Relaxed structures from a DFT study of As substituting for Si at the Σ7 (321)[-111] symmetric tilt grain boundary in diamond-cubic Si

They can include metastable forms and reference structures, such as a clean host or a free molecule. Learned potentials proposed many of the starting structures, and made any amorphous part.

A periodic cell (AsSi251, charge +1), relaxed in r2SCAN:
252
Lattice="12.5729 -5.8805 0 3.1432 11.7609 0 0 0 30.6674" pbc="T T T"
Si 6.676 -1.771 0.157
Si 3.532 4.109 0.156
Si 12.962 4.109 0.156
Si 5.877 0.254 0.953
Si 2.733 6.134 0.953
Si 12.163 6.134 0.953
Si 3.556 0.43 1.091
Si 12.985 0.429 1.092
Si 9.842 6.31 1.091
Si 13.009 -3.332 1.231
Si 9.865 2.548 1.231
Si 6.722 8.428 1.231
Si 2.771 2.526 1.685
Si 12.201 2.525 1.684
Si 9.058 8.406 1.685
Si 9.789 -1.373 2.038
Si 6.645 4.507 2.037
Si 3.502 10.387 2.037
Si 12.121 -1.381 2.209
Si 8.977 4.501 2.206
Si 5.834 10.381 2.206
Si 12.251 -5.076 2.729
Si 9.108 0.805 2.73
Si 5.965 6.685 2.731
Si 6.783 0.824 2.988
Si 3.64 6.704 2.989
Si 13.069 6.704 2.988
Si 9.041 -2.964 3.614
Si 5.898 2.917 3.615
Si 2.754 8.797 3.613
Si 6.694 -2.931 3.808
Si 3.552 2.95 3.808
Si 12.981 2.949 3.807
Si 3.553 -0.885 4.367
Si 12.983 -0.885 4.371
Si 5.923 -0.824 4.439
Si 9.838 4.996 4.367
Si 2.78 5.057 4.441
Si 12.208 5.056 4.438
Si 0.431 1.224 4.992
Si 9.859 1.224 4.993
Si 6.716 7.103 4.994
Si 2.77 1.206 5.15
Si 12.198 1.206 5.15
Si 9.055 7.087 5.15
Si 12.214 -2.576 5.803
Si 9.854 -2.528 5.782
Si 9.072 3.307 5.8
Si 6.712 3.352 5.783
Si 3.569 9.231 5.781
Si 5.929 9.187 5.799
Si 9.065 -0.436 6.509
Si 5.924 5.444 6.512
Si 15.35 5.443 6.504
Si 6.706 -0.412 6.598
Si 3.565 5.469 6.6
Si 12.992 5.468 6.597
Si 9.057 -4.184 7.264
Si 3.563 1.645 7.321
Si 12.991 1.644 7.322
Si 5.918 1.698 7.27
Si 9.845 7.524 7.323
Si 2.773 7.579 7.269
Si 5.924 -2.115 8.02
Si 13.001 -2.146 7.989
Si 9.853 3.731 7.986
Si 2.782 3.765 8.02
Si 12.207 3.765 8.016
Si 6.713 9.611 7.985
Si 2.786 -0.062 8.746
Si 12.209 -0.06 8.749
Si 0.426 -0.044 8.714
Si 9.849 -0.039 8.721
Si 6.706 5.838 8.726
Si 9.069 5.818 8.75
Si 9.839 -3.75 9.434
Si 12.195 -3.837 9.416
Si 6.703 2.124 9.44
Si 9.062 2.054 9.428
Si 5.923 7.935 9.429
Si 3.565 7.999 9.439
Si 6.699 -1.679 10.2
Si 9.048 -1.68 10.246
Si 3.559 4.203 10.199
Si 12.982 4.193 10.198
Si 2.757 10.076 10.228
Si 5.911 4.194 10.252
Si 3.587 0.357 10.921
Si 13.014 0.36 10.922
Si 5.945 0.463 10.902
Si 9.861 6.239 10.931
Si 2.798 6.342 10.903
Si 12.223 6.339 10.881
Si 13 -3.38 11.568
Si 2.797 2.457 11.589
Si 9.834 2.458 11.601
Si 12.203 2.458 11.586
Si 6.695 8.335 11.604
Si 9.068 8.345 11.585
Si 12.147 -1.328 12.349
Si 9.019 4.539 12.348
Si 5.897 10.428 12.354
Si 9.823 -1.263 12.476
Si 6.692 4.61 12.482
Si 3.568 10.433 12.455
Si 6.731 0.922 13.083
Si 3.598 6.814 13.077
Si 12.949 6.815 13.079
As 12.233 -5.021 13.174
Si 9.089 0.864 13.176
Si 5.955 6.737 13.177
Si 6.856 -3.013 13.685
Si 3.716 2.891 13.685
Si 13.135 2.876 13.681
Si 9.142 -2.883 14.073
Si 5.999 2.977 14.061
Si 2.841 8.856 14.075
Si 5.919 -0.95 14.184
Si 2.774 4.948 14.183
Si 12.196 4.929 14.196
Si 3.648 -1.665 14.466
Si 13.074 -1.624 14.451
Si 9.918 4.227 14.462
Si 13.045 -3.898 15.219
Si 9.87 1.922 15.171
Si 6.732 7.794 15.172
Si 2.776 1.764 15.486
Si 12.179 1.779 15.494
Si 9.042 7.65 15.496
Si 3.556 -0.263 16.295
Si 12.978 -0.244 16.299
Si 9.833 5.624 16.297
Si 5.878 -0.428 16.426
Si 2.727 5.454 16.427
Si 12.155 5.451 16.436
Si 8.987 -2.542 16.583
Si 5.847 3.333 16.57
Si 2.703 9.213 16.583
Si 6.65 -2.527 17.027
Si 3.508 3.358 17.026
Si 12.94 3.355 17.03
Si 12.197 -4.516 17.39
Si 9.066 1.379 17.379
Si 5.926 7.254 17.378
Si 6.734 1.381 17.549
Si 9.867 -4.499 17.552
Si 3.594 7.259 17.55
Si 9.745 -0.798 18.078
Si 6.601 5.075 18.075
Si 3.466 10.953 18.077
Si 2.647 -0.822 18.332
Si 12.069 -0.819 18.331
Si 8.927 5.056 18.332
Si 12.958 -2.912 18.956
Si 9.813 2.965 18.96
Si 6.671 8.843 18.958
Si 2.731 2.93 19.149
Si 12.159 2.932 19.153
Si 9.018 8.813 19.152
Si 5.874 0.887 19.711
Si 2.73 6.766 19.711
Si 12.156 6.766 19.716
Si 3.504 0.825 19.784
Si 12.933 0.826 19.785
Si 9.786 6.704 19.784
Si 8.994 -1.221 20.34
Si 5.851 4.657 20.338
Si 15.281 4.658 20.341
Si 6.655 -1.205 20.495
Si 3.512 4.674 20.493
Si 12.942 4.675 20.495
Si 12.142 -3.352 21.125
Si 9.782 -3.305 21.145
Si 9 2.53 21.128
Si 6.64 2.575 21.145
Si 5.858 8.411 21.127
Si 3.498 8.454 21.144
Si 0.361 0.438 21.854
Si 2.719 0.413 21.943
Si 9.79 0.439 21.855
Si 12.148 0.413 21.943
Si 6.646 6.318 21.853
Si 9.004 6.293 21.943
Si 12.939 -1.697 22.612
Si 9.795 4.184 22.614
Si 6.652 10.065 22.614
Si 5.864 -1.643 22.667
Si 2.721 4.237 22.666
Si 12.151 4.237 22.667
Si 8.999 -3.731 23.331
Si 5.856 2.15 23.33
Si 2.713 8.03 23.33
Si 3.503 2.116 23.364
Si 12.932 2.116 23.364
Si 9.788 7.997 23.364
Si 9.004 0.043 24.067
Si 6.643 0.063 24.093
Si 3.5 5.943 24.091
Si 5.861 5.923 24.066
Si 12.93 5.943 24.093
Si 15.291 5.923 24.067
Si 9.793 -2.052 24.769
Si 12.151 -2.124 24.782
Si 6.65 3.829 24.769
Si 9.008 3.758 24.784
Si 5.865 9.638 24.784
Si 3.507 9.709 24.769
Si 2.723 1.681 25.543
Si 12.153 1.681 25.543
Si 9.009 7.561 25.543
Si 12.947 -4.194 25.589
Si 9.804 1.686 25.59
Si 6.66 7.566 25.589
Si 3.486 -0.46 26.241
Si 12.916 -0.46 26.24
Si 9.773 5.421 26.241
Si 5.844 -0.357 26.269
Si 2.701 5.523 26.268
Si 12.131 5.523 26.27
Si 6.648 -2.459 26.921
Si 9.018 -2.457 26.942
Si 3.505 3.422 26.921
Si 5.875 3.424 26.941
Si 12.935 3.421 26.921
Si 2.732 9.304 26.941
Si 9.839 -4.538 27.682
Si 6.696 1.343 27.682
Si 3.552 7.223 27.682
Si 12.164 -4.61 27.819
Si 9.021 1.27 27.819
Si 5.877 7.151 27.818
Si 2.694 -0.922 28.42
Si 12.124 -0.923 28.419
Si 8.981 4.958 28.42
Si 9.766 -0.855 28.509
Si 6.623 5.025 28.509
Si 3.48 10.906 28.509
Si 2.575 3.003 29.018
Si 12.005 3.002 29.019
Si 8.862 8.883 29.019
Si 12.865 -2.974 29.391
Si 9.722 2.906 29.391
Si 6.579 8.786 29.391
Si 3.52 0.948 29.515
Si 12.95 0.946 29.516
Si 9.806 6.828 29.515
Si 5.79 1.659 29.793
Si 2.647 7.539 29.793
Si 12.077 7.539 29.793
Si 8.984 -1.918 30.5
Si 5.841 3.962 30.5
Si 2.697 9.843 30.5

A periodic cell (AsSi251, charge +1), relaxed in r2SCAN:
252
Lattice="12.5729 -5.8805 0 3.1432 11.7609 0 0 0 30.6674" pbc="T T T"
Si 6.677 -1.772 0.157
Si 3.534 4.108 0.157
Si 12.963 4.108 0.158
Si 5.878 0.253 0.953
Si 2.734 6.133 0.953
Si 12.164 6.133 0.953
Si 3.557 0.428 1.09
Si 12.986 0.428 1.091
Si 9.843 6.309 1.091
Si 13.01 -3.334 1.231
Si 9.867 2.547 1.232
Si 6.723 8.428 1.231
Si 2.772 2.524 1.684
Si 12.202 2.524 1.685
Si 9.059 8.405 1.685
Si 9.79 -1.375 2.038
Si 6.647 4.506 2.037
Si 3.504 10.385 2.04
Si 12.122 -1.382 2.207
Si 8.979 4.499 2.207
Si 5.836 10.38 2.207
Si 12.252 -5.078 2.73
Si 9.11 0.803 2.731
Si 5.966 6.684 2.73
Si 6.784 0.821 2.988
Si 3.642 6.702 2.988
Si 13.071 6.702 2.989
Si 9.042 -2.965 3.615
Si 5.899 2.915 3.613
Si 2.756 8.794 3.617
Si 6.696 -2.933 3.808
Si 3.553 2.947 3.807
Si 12.982 2.947 3.809
Si 3.555 -0.887 4.367
Si 12.984 -0.888 4.368
Si 5.925 -0.826 4.44
Si 9.841 4.993 4.367
Si 2.78 5.054 4.438
Si 12.21 5.055 4.439
Si 0.431 1.22 4.993
Si 9.861 1.22 4.994
Si 6.719 7.101 4.992
Si 2.77 1.204 5.149
Si 12.2 1.203 5.15
Si 9.058 7.084 5.151
Si 12.216 -2.577 5.799
Si 9.856 -2.532 5.783
Si 6.714 3.347 5.781
Si 9.074 3.304 5.8
Si 3.571 9.229 5.787
Si 5.931 9.184 5.799
Si 9.068 -0.439 6.511
Si 5.925 5.44 6.506
Si 15.352 5.441 6.509
Si 6.709 -0.415 6.599
Si 3.567 5.464 6.596
Si 12.994 5.466 6.598
Si 9.062 -4.186 7.27
Si 3.564 1.638 7.321
Si 12.99 1.642 7.323
Si 5.919 1.695 7.269
Si 9.85 7.522 7.322
Si 2.772 7.57 7.271
Si 12.998 -2.156 7.987
Si 5.927 -2.118 8.021
Si 9.856 3.728 7.986
Si 2.778 3.76 8.011
Si 12.21 3.763 8.019
Si 6.716 9.611 7.983
Si 2.783 -0.065 8.749
Si 12.212 -0.067 8.745
Si 0.423 -0.044 8.72
Si 9.849 -0.046 8.726
Si 6.713 5.833 8.718
Si 9.073 5.816 8.749
Si 9.846 -3.76 9.441
Si 12.205 -3.833 9.429
Si 6.706 2.115 9.439
Si 9.064 2.05 9.428
Si 5.927 7.928 9.421
Si 3.57 8.012 9.44
Si 6.703 -1.683 10.2
Si 3.571 4.17 10.193
Si 5.919 4.191 10.243
Si 12.985 4.2 10.199
Si 2.76 10.077 10.245
Si 9.053 -1.69 10.251
Si 2.771 6.309 10.834
Si 3.586 0.353 10.924
Si 12.988 0.352 10.934
Si 5.944 0.457 10.902
Si 9.869 6.235 10.927
Si 12.227 6.34 10.902
Si 12.979 -3.432 11.602
Si 2.775 2.449 11.583
Si 9.829 2.453 11.604
Si 12.2 2.463 11.578
Si 6.701 8.35 11.588
Si 9.074 8.337 11.585
Si 12.153 -1.353 12.348
Si 5.882 10.422 12.35
Si 9.025 4.542 12.352
Si 9.827 -1.276 12.483
Si 6.693 4.59 12.478
Si 3.557 10.498 12.463
Si 6.735 0.918 13.081
As 3.59 6.796 13.066
Si 13.016 6.801 13.081
Si 12.23 -5.026 13.18
Si 9.092 0.852 13.177
Si 6.013 6.74 13.169
Si 6.85 -3.003 13.685
Si 3.727 2.864 13.67
Si 13.111 2.86 13.684
Si 9.133 -2.91 14.063
Si 6.004 2.968 14.068
Si 2.805 8.917 14.07
Si 5.911 -0.946 14.184
Si 2.767 4.896 14.226
Si 12.201 4.935 14.19
Si 13.048 -1.653 14.463
Si 3.638 -1.645 14.462
Si 9.926 4.218 14.465
Si 13.013 -3.96 15.17
Si 9.863 1.915 15.173
Si 6.718 7.818 15.185
Si 2.751 1.784 15.487
Si 12.171 1.77 15.506
Si 9.034 7.651 15.489
Si 12.974 -0.253 16.298
Si 3.551 -0.242 16.291
Si 9.831 5.626 16.291
Si 5.872 -0.426 16.426
Si 2.724 5.47 16.444
Si 12.155 5.458 16.43
Si 8.984 -2.547 16.571
Si 5.849 3.336 16.576
Si 2.696 9.222 16.595
Si 6.646 -2.526 17.024
Si 3.511 3.363 17.023
Si 12.928 3.359 17.029
Si 12.207 -4.498 17.379
Si 9.065 1.376 17.381
Si 5.925 7.256 17.389
Si 9.875 -4.496 17.55
Si 6.733 1.381 17.55
Si 3.594 7.272 17.561
Si 9.741 -0.804 18.073
Si 6.606 5.077 18.077
Si 3.463 10.97 18.079
Si 2.645 -0.813 18.327
Si 12.067 -0.822 18.333
Si 8.931 5.061 18.33
Si 12.955 -2.913 18.96
Si 9.812 2.966 18.958
Si 6.672 8.854 18.959
Si 2.728 2.939 19.148
Si 12.159 2.934 19.156
Si 9.018 8.815 19.151
Si 5.873 0.889 19.712
Si 2.725 6.77 19.719
Si 12.158 6.77 19.712
Si 3.504 0.832 19.782
Si 12.928 0.826 19.785
Si 9.789 6.708 19.784
Si 8.994 -1.22 20.338
Si 5.852 4.661 20.34
Si 15.28 4.662 20.341
Si 6.655 -1.203 20.494
Si 3.513 4.678 20.494
Si 12.941 4.679 20.496
Si 9.782 -3.303 21.145
Si 12.142 -3.348 21.129
Si 9.001 2.533 21.128
Si 6.64 2.577 21.145
Si 5.857 8.415 21.127
Si 3.497 8.46 21.147
Si 0.36 0.442 21.855
Si 2.719 0.418 21.941
Si 9.789 0.44 21.854
Si 12.147 0.415 21.945
Si 6.647 6.322 21.853
Si 9.005 6.296 21.943
Si 12.938 -1.694 22.615
Si 9.795 4.187 22.614
Si 6.652 10.069 22.613
Si 5.864 -1.641 22.666
Si 2.721 4.24 22.667
Si 12.151 4.24 22.668
Si 8.999 -3.729 23.331
Si 5.857 2.152 23.331
Si 2.713 8.033 23.332
Si 3.503 2.119 23.364
Si 12.932 2.118 23.364
Si 9.789 7.999 23.364
Si 9.004 0.044 24.067
Si 6.644 0.064 24.093
Si 3.501 5.945 24.092
Si 5.862 5.925 24.066
Si 12.93 5.945 24.093
Si 15.291 5.925 24.067
Si 9.794 -2.05 24.77
Si 12.152 -2.122 24.784
Si 6.651 3.831 24.769
Si 9.009 3.759 24.784
Si 5.865 9.641 24.783
Si 3.507 9.712 24.77
Si 2.724 1.682 25.543
Si 12.153 1.682 25.544
Si 9.01 7.563 25.543
Si 12.947 -4.193 25.59
Si 9.804 1.687 25.59
Si 6.661 7.569 25.589
Si 3.487 -0.458 26.241
Si 12.917 -0.458 26.241
Si 9.773 5.422 26.241
Si 5.845 -0.356 26.269
Si 2.702 5.524 26.269
Si 12.131 5.524 26.27
Si 6.649 -2.458 26.921
Si 9.019 -2.456 26.942
Si 3.506 3.423 26.921
Si 5.876 3.425 26.941
Si 12.935 3.423 26.922
Si 2.732 9.305 26.943
Si 9.84 -4.537 27.683
Si 6.696 1.344 27.682
Si 3.553 7.224 27.682
Si 12.165 -4.61 27.819
Si 9.021 1.271 27.819
Si 5.878 7.151 27.818
Si 2.695 -0.922 28.42
Si 12.125 -0.922 28.42
Si 8.982 4.959 28.42
Si 9.767 -0.855 28.509
Si 6.624 5.026 28.509
Si 3.48 10.906 28.511
Si 2.576 3.003 29.018
Si 12.006 3.003 29.019
Si 8.863 8.883 29.018
Si 12.866 -2.974 29.391
Si 9.723 2.906 29.391
Si 6.58 8.787 29.39
Si 3.521 0.947 29.515
Si 12.951 0.947 29.515
Si 9.808 6.828 29.515
Si 5.791 1.658 29.793
Si 2.648 7.538 29.793
Si 12.078 7.539 29.793
Si 8.985 -1.919 30.5
Si 5.842 3.962 30.5
Si 2.699 9.842 30.502

A periodic cell (AsSi251, charge +1), relaxed in r2SCAN:
252
Lattice="12.5729 -5.8805 0 3.1432 11.7609 0 0 0 30.6674" pbc="T T T"
Si 6.676 -1.772 0.156
Si 3.533 4.11 0.156
Si 12.962 4.109 0.156
Si 5.877 0.254 0.952
Si 2.734 6.135 0.953
Si 12.163 6.134 0.952
Si 3.556 0.43 1.09
Si 12.986 0.43 1.092
Si 9.842 6.31 1.09
Si 13.009 -3.332 1.23
Si 9.865 2.548 1.23
Si 6.722 8.428 1.23
Si 2.771 2.526 1.683
Si 12.201 2.526 1.684
Si 9.058 8.406 1.684
Si 9.789 -1.373 2.037
Si 6.646 4.507 2.037
Si 3.503 10.388 2.037
Si 12.12 -1.381 2.207
Si 8.977 4.501 2.206
Si 5.834 10.381 2.205
Si 12.251 -5.076 2.729
Si 9.108 0.805 2.729
Si 5.966 6.686 2.731
Si 6.783 0.823 2.987
Si 3.641 6.706 2.989
Si 13.069 6.704 2.988
Si 9.04 -2.964 3.613
Si 5.898 2.917 3.613
Si 2.754 8.8 3.615
Si 6.694 -2.931 3.808
Si 3.552 2.95 3.806
Si 12.981 2.949 3.808
Si 3.553 -0.886 4.366
Si 12.983 -0.883 4.368
Si 5.923 -0.824 4.439
Si 9.839 4.996 4.367
Si 2.78 5.057 4.438
Si 12.208 5.056 4.439
Si 0.432 1.223 4.991
Si 9.859 1.224 4.992
Si 6.718 7.103 4.994
Si 2.77 1.206 5.148
Si 12.198 1.206 5.15
Si 9.058 7.087 5.152
Si 12.211 -2.577 5.796
Si 9.852 -2.528 5.782
Si 9.072 3.307 5.8
Si 6.712 3.351 5.781
Si 3.57 9.232 5.784
Si 5.93 9.187 5.799
Si 9.064 -0.436 6.508
Si 5.924 5.444 6.51
Si 15.349 5.446 6.507
Si 6.705 -0.413 6.598
Si 3.566 5.472 6.595
Si 12.991 5.466 6.599
Si 9.06 -4.185 7.267
Si 3.565 1.643 7.318
Si 12.991 1.646 7.321
Si 5.92 1.698 7.269
Si 9.845 7.523 7.326
Si 2.773 7.579 7.27
Si 5.925 -2.114 8.022
Si 13.007 -2.131 7.978
Si 9.852 3.731 7.986
Si 2.787 3.765 8.013
Si 12.206 3.764 8.021
Si 6.714 9.606 7.985
Si 0.429 -0.059 8.724
Si 2.789 -0.063 8.744
Si 12.204 -0.056 8.748
Si 9.845 -0.039 8.72
Si 6.705 5.838 8.724
Si 9.067 5.817 8.753
Si 9.824 -3.758 9.449
Si 12.182 -3.836 9.367
Si 6.702 2.123 9.44
Si 9.061 2.055 9.43
Si 5.921 7.933 9.431
Si 3.564 8.004 9.438
Si 6.695 -1.682 10.204
Si 9.046 -1.678 10.247
Si 3.561 4.218 10.188
Si 12.985 4.191 10.201
Si 2.76 10.071 10.249
Si 5.915 4.194 10.255
Si 3.582 0.335 10.924
Si 13.017 0.362 10.919
Si 5.945 0.465 10.906
Si 9.861 6.237 10.931
Si 12.221 6.33 10.904
Si 2.801 6.351 10.909
As 12.987 -3.423 11.594
Si 2.852 2.46 11.579
Si 9.834 2.457 11.603
Si 12.204 2.458 11.592
Si 6.696 8.333 11.604
Si 9.066 8.34 11.588
Si 9.018 4.538 12.35
Si 12.147 -1.295 12.382
Si 5.881 10.413 12.357
Si 9.814 -1.277 12.481
Si 6.692 4.611 12.484
Si 3.556 10.482 12.471
Si 6.732 0.918 13.087
Si 3.596 6.815 13.085
Si 13 6.812 13.082
Si 12.216 -5.055 13.215
Si 9.095 0.862 13.178
Si 5.953 6.737 13.179
Si 6.848 -3.005 13.687
Si 3.71 2.887 13.704
Si 13.14 2.88 13.686
Si 9.129 -2.902 14.071
Si 6 2.974 14.061
Si 2.847 8.864 14.067
Si 5.908 -0.948 14.186
Si 2.771 4.948 14.186
Si 12.199 4.935 14.188
Si 3.639 -1.66 14.468
Si 13.08 -1.653 14.475
Si 9.924 4.227 14.461
Si 13.022 -3.954 15.183
Si 9.872 1.922 15.173
Si 6.73 7.797 15.174
Si 2.756 1.766 15.5
Si 12.181 1.778 15.494
Si 9.039 7.651 15.496
Si 3.551 -0.259 16.297
Si 12.978 -0.244 16.299
Si 9.834 5.626 16.294
Si 5.874 -0.428 16.428
Si 2.729 5.454 16.43
Si 12.156 5.452 16.43
Si 8.987 -2.545 16.58
Si 5.847 3.334 16.573
Si 2.704 9.216 16.577
Si 6.65 -2.526 17.027
Si 3.51 3.357 17.027
Si 12.941 3.357 17.028
Si 12.203 -4.509 17.384
Si 9.066 1.377 17.379
Si 5.924 7.255 17.379
Si 6.734 1.38 17.548
Si 3.593 7.262 17.549
Si 9.872 -4.5 17.55
Si 9.745 -0.801 18.075
Si 6.603 5.077 18.074
Si 3.462 10.957 18.076
Si 2.643 -0.822 18.333
Si 12.07 -0.821 18.331
Si 8.929 5.058 18.33
Si 12.957 -2.914 18.955
Si 9.813 2.965 18.958
Si 6.67 8.844 18.958
Si 2.731 2.932 19.151
Si 12.16 2.933 19.151
Si 9.017 8.813 19.151
Si 5.873 0.887 19.711
Si 2.73 6.767 19.711
Si 12.158 6.766 19.713
Si 3.504 0.826 19.784
Si 12.933 0.826 19.782
Si 9.788 6.706 19.783
Si 8.994 -1.221 20.338
Si 5.852 4.658 20.337
Si 15.281 4.659 20.339
Si 6.655 -1.205 20.494
Si 3.513 4.676 20.493
Si 12.942 4.676 20.494
Si 12.143 -3.35 21.125
Si 9.783 -3.305 21.143
Si 9.001 2.531 21.127
Si 6.64 2.575 21.143
Si 5.857 8.411 21.127
Si 3.497 8.456 21.143
Si 0.361 0.439 21.853
Si 2.719 0.414 21.942
Si 9.79 0.439 21.853
Si 12.148 0.414 21.941
Si 6.646 6.319 21.852
Si 9.005 6.294 21.942
Si 12.939 -1.696 22.611
Si 9.795 4.185 22.613
Si 6.652 10.065 22.613
Si 5.864 -1.642 22.666
Si 2.721 4.238 22.665
Si 12.151 4.238 22.666
Si 8.999 -3.73 23.329
Si 5.857 2.15 23.329
Si 2.713 8.031 23.329
Si 3.503 2.117 23.363
Si 12.932 2.117 23.362
Si 9.789 7.997 23.363
Si 9.005 0.043 24.066
Si 6.644 0.063 24.092
Si 3.5 5.944 24.091
Si 5.861 5.923 24.065
Si 12.93 5.944 24.092
Si 15.291 5.924 24.065
Si 9.793 -2.051 24.768
Si 12.152 -2.123 24.782
Si 6.65 3.829 24.768
Si 9.008 3.758 24.783
Si 5.865 9.639 24.783
Si 3.507 9.71 24.768
Si 2.724 1.681 25.543
Si 12.153 1.681 25.542
Si 9.01 7.562 25.542
Si 12.947 -4.194 25.588
Si 9.804 1.687 25.588
Si 6.661 7.567 25.588
Si 3.487 -0.459 26.24
Si 12.916 -0.459 26.24
Si 9.773 5.421 26.24
Si 5.845 -0.357 26.268
Si 2.701 5.524 26.268
Si 12.131 5.524 26.268
Si 6.649 -2.459 26.92
Si 9.019 -2.457 26.941
Si 3.505 3.422 26.92
Si 5.875 3.424 26.941
Si 12.935 3.422 26.92
Si 2.732 9.305 26.941
Si 9.839 -4.537 27.682
Si 6.696 1.343 27.682
Si 3.553 7.224 27.681
Si 12.164 -4.61 27.817
Si 9.021 1.27 27.818
Si 5.878 7.151 27.817
Si 2.695 -0.921 28.419
Si 12.124 -0.922 28.419
Si 8.981 4.959 28.419
Si 9.766 -0.855 28.508
Si 6.623 5.026 28.508
Si 3.48 10.906 28.508
Si 2.576 3.004 29.018
Si 12.005 3.002 29.018
Si 8.862 8.883 29.018
Si 12.866 -2.974 29.39
Si 9.722 2.906 29.39
Si 6.579 8.787 29.39
Si 3.52 0.948 29.514
Si 12.95 0.947 29.516
Si 9.807 6.828 29.515
Si 5.791 1.659 29.792
Si 2.647 7.539 29.792
Si 12.077 7.539 29.792
Si 8.984 -1.918 30.499
Si 5.841 3.963 30.499
Si 2.698 9.843 30.499
